Relaxed structures: GaAs0.8125P0.1875/In0.1875Al0.75Ga0.0625P on GaAs(001)

Each layer is strained to the substrate's lattice, and an alloy is one quasirandom cell.

A superlattice of the two layers (Al18As20Ga26In4P28), relaxed in r2SCAN:
96
Lattice="7.9917 0 0 0 7.9917 0 0 0 32.9707" pbc="T T T"
Ga 4 0.004 0.642
Ga 4 3.994 0.684
Ga 7.987 4.005 0.654
Ga 7.987 7.985 0.657
As 1.994 4.004 2.077
As 5.998 4.002 2.086
As 2.003 7.985 2.063
As 5.987 7.987 2.072
Ga 1.994 1.996 3.466
Ga 5.998 1.996 3.474
Ga 2.038 5.997 3.5
Ga 5.954 5.997 3.504
As 0.002 1.996 4.89
As 3.994 1.998 4.867
As 0.001 5.997 4.884
P 3.995 5.995 4.862
Ga 3.995 4.043 6.231
Ga 3.995 7.946 6.23
Ga 0.001 4 6.3
Ga 0.001 7.989 6.301
As 2.023 4.004 7.681
As 5.969 4.004 7.68
As 2.021 7.985 7.677
As 5.97 7.985 7.676
Ga 2.053 1.996 9.088
Ga 5.939 1.996 9.087
Ga 2.046 5.997 9.098
Ga 5.946 5.997 9.097
As 0 1.997 10.462
P 3.996 1.99 10.452
As 0 5.995 10.461
P 3.996 6.002 10.452
Ga 3.996 0 11.79
Ga 3.995 3.997 11.751
Ga 0.001 4.004 11.873
Ga 0.001 7.985 11.875
As 2.045 4.004 13.221
As 5.947 4.005 13.218
As 5.969 7.983 13.249
As 2.023 7.984 13.253
Ga 2.035 2.012 14.634
Ga 5.958 2.012 14.628
Ga 2.073 5.98 14.671
Ga 5.919 5.98 14.668
As 7.989 2.088 15.98
As 7.99 5.905 15.985
As 4 1.987 16.091
P 3.998 6.002 16.088
Al 3.999 4.036 17.44
In 7.988 0.002 17.504
Ga 7.989 3.996 17.489
Al 4 7.949 17.486
P 2.024 3.995 18.785
P 5.968 4.001 18.801
P 2.103 0.001 18.906
P 5.889 7.986 18.923
Al 2.027 5.962 20.141
Al 2.038 2.031 20.163
Al 5.953 2.03 20.172
Al 5.961 5.961 20.176
P 0.003 2.096 21.422
P 0.017 5.894 21.402
P 3.973 5.979 21.515
P 3.992 2.009 21.551
Al 0.021 4.01 22.835
Al 3.979 4.011 22.85
In 0.023 7.979 22.845
Al 3.974 7.972 22.859
P 5.988 4.095 24.111
P 2.011 3.996 24.203
P 5.896 7.892 24.227
P 2.096 0.001 24.32
Al 2.033 2.034 25.588
In 5.956 2.034 25.583
Al 2.03 5.959 25.582
Al 5.961 5.955 25.578
P 0 5.894 26.841
P 0.097 2.094 26.931
P 3.994 5.972 26.966
P 3.893 2.013 27.057
Ga 0.019 4.014 28.3
Al 3.978 4.011 28.343
In 0.018 7.967 28.305
Al 3.977 7.972 28.319
P 6.004 3.998 29.634
P 1.989 4.016 29.674
P 5.898 7.99 29.71
P 2.095 7.976 29.751
Al 2.006 2.016 30.997
Al 5.985 2.015 30.984
Al 2.009 5.979 31.024
Al 5.981 5.978 30.985
P 3.999 2.022 32.311
P 7.988 1.997 32.299
P 4.005 5.971 32.324
P 7.982 5.996 32.294
